Relaxed surfaces of ScPt (Pm-3m)

Miller indices refer to the conventional cell with roughly a = 3.3 Å. A slab's termination, or an adsorbate's site, needn't be the most stable one. Unless it was free, the lattice is the bulk crystal's, which may come from another functional.

A (110) slab (7 Pt and 7 Sc atoms), relaxed in r2SCAN:
14
Lattice="3.2847 0 0 0 4.6452 0 0 0 28.8357" pbc="T T F"
Sc 0 2.323 7.429
Pt 1.642 0 7.678
Pt 1.642 2.323 9.737
Sc 0 0 9.79
Pt 1.642 0 12.119
Sc 0 2.323 12.086
Sc 0 0 14.418
Pt 1.642 2.323 14.418
Pt 1.642 0 16.717
Sc 0 2.323 16.75
Sc 0 0 19.046
Pt 1.642 2.323 19.098
Pt 1.642 0 21.158
Sc 0 2.323 21.407

A (211) slab (12 Pt and 12 Sc atoms), relaxed in r2SCAN:
24
Lattice="4.6452 0 0 0 5.6892 0 0 0 29.6506" pbc="T T F"
Sc 0 2.042 7.554
Pt 0 4.874 7.726
Sc 2.323 5.679 8.709
Pt 2.323 2.76 8.87
Pt 0 1.129 10.172
Sc 0 3.903 10.158
Pt 2.323 4.849 11.403
Sc 2.323 1.966 11.473
Sc 0 0.032 12.818
Pt 0 2.87 12.915
Pt 2.323 0.916 14.137
Sc 2.323 3.805 14.141
Sc 0 1.884 15.51
Pt 0 4.773 15.514
Pt 2.323 2.819 16.736
Sc 2.323 5.657 16.833
Pt 0 0.841 18.248
Sc 0 3.723 18.177
Sc 2.323 1.787 19.493
Pt 2.323 4.56 19.479
Pt 0 2.929 20.78
Sc 0 0.01 20.942
Pt 2.323 0.816 21.924
Sc 2.323 3.647 22.097

A (221) slab (28 Pt and 28 Sc atoms), relaxed in r2SCAN:
56
Lattice="7.3448 0 0 -2.9379 8.8137 0 0 0 30.2285" pbc="T T F"
Sc 0.004 0.003 7.666
Pt 0.839 2.516 8.292
Pt -0.762 7.264 8.257
Sc 3.016 0.953 8.533
Sc 1.339 5.363 8.483
Pt 2.296 8.069 9.166
Pt 3.501 3.645 9.292
Sc 4.44 6.228 9.545
Sc 5.852 2.092 9.585
Pt 0.646 0.214 10.277
Pt -0.638 4.676 10.294
Sc -0.022 7.359 10.749
Sc 1.456 2.902 10.805
Pt 3.669 1.166 11.234
Pt 2.167 5.673 11.171
Sc 4.388 3.919 11.819
Sc 2.924 8.31 11.809
Pt 5.098 6.587 12.346
Pt 6.543 2.196 12.365
Sc 1.468 0.492 12.943
Sc 0.007 4.891 12.929
Pt 2.291 3.195 13.534
Pt 0.75 7.597 13.512
Sc 4.415 1.465 14.019
Sc 2.934 5.876 13.991
Pt 5.176 4.165 14.586
Pt 3.718 8.585 14.569
Sc 0.009 2.457 15.117
Sc -1.478 6.846 15.111
Pt 0.7 5.138 15.643
Pt 2.157 0.718 15.659
Sc 2.941 3.427 16.238
Sc 1.461 7.838 16.209
Pt 5.126 1.706 16.717
Pt 3.585 6.108 16.695
Sc 5.869 4.412 17.299
Sc -2.937 8.812 17.285
Pt 0.777 2.717 17.883
Pt -0.667 7.108 17.864
Sc 2.952 0.993 18.42
Sc 1.488 5.384 18.409
Pt 2.206 8.137 18.994
Pt 3.709 3.63 19.058
Sc 4.42 6.401 19.423
Sc 5.898 1.944 19.48
Pt -0.831 4.628 19.934
Pt 0.823 0.276 19.952
Sc 0.024 7.211 20.643
Sc 1.436 3.075 20.684
Pt 2.374 5.659 20.937
Pt 3.58 1.234 21.063
Sc 4.537 3.94 21.745
Sc 2.86 8.351 21.695
Pt 5.037 6.788 21.937
Pt 6.638 2.04 21.971
Sc 1.465 0.486 22.563

A (111) slab (16 Pt and 16 Sc atoms), relaxed in r2SCAN:
32
Lattice="4.6452 0 0 0 8.0458 0 0 0 30.0713" pbc="T T F"
Pt 0 0 7.867
Sc 2.323 6.748 8.355
Sc 0 2.651 8.46
Pt 2.323 1.432 9.401
Pt 0 5.308 9.43
Sc 2.323 4.038 10.253
Sc 0 8.033 10.352
Pt 2.323 6.71 11.164
Pt 0 2.666 11.253
Sc 2.323 1.346 12.175
Sc 0 5.358 12.187
Pt 2.323 4.053 13.07
Pt 0 8.011 13.2
Sc 0 2.687 14.096
Sc 2.323 6.697 14.073
Pt 2.323 1.378 14.982
Pt 0 5.327 15.089
Sc 0 0.008 15.999
Sc 2.323 4.018 15.975
Pt 2.323 6.739 16.871
Pt 0 2.652 17.001
Sc 2.323 1.347 17.884
Sc 0 5.359 17.896
Pt 2.323 4.039 18.819
Pt 0 8.041 18.907
Sc 2.323 6.717 19.72
Sc 0 2.667 19.819
Pt 2.323 1.397 20.641
Pt 0 5.272 20.67
Sc 2.323 4.054 21.611
Sc 0 8.003 21.717
Pt 2.323 6.705 22.204
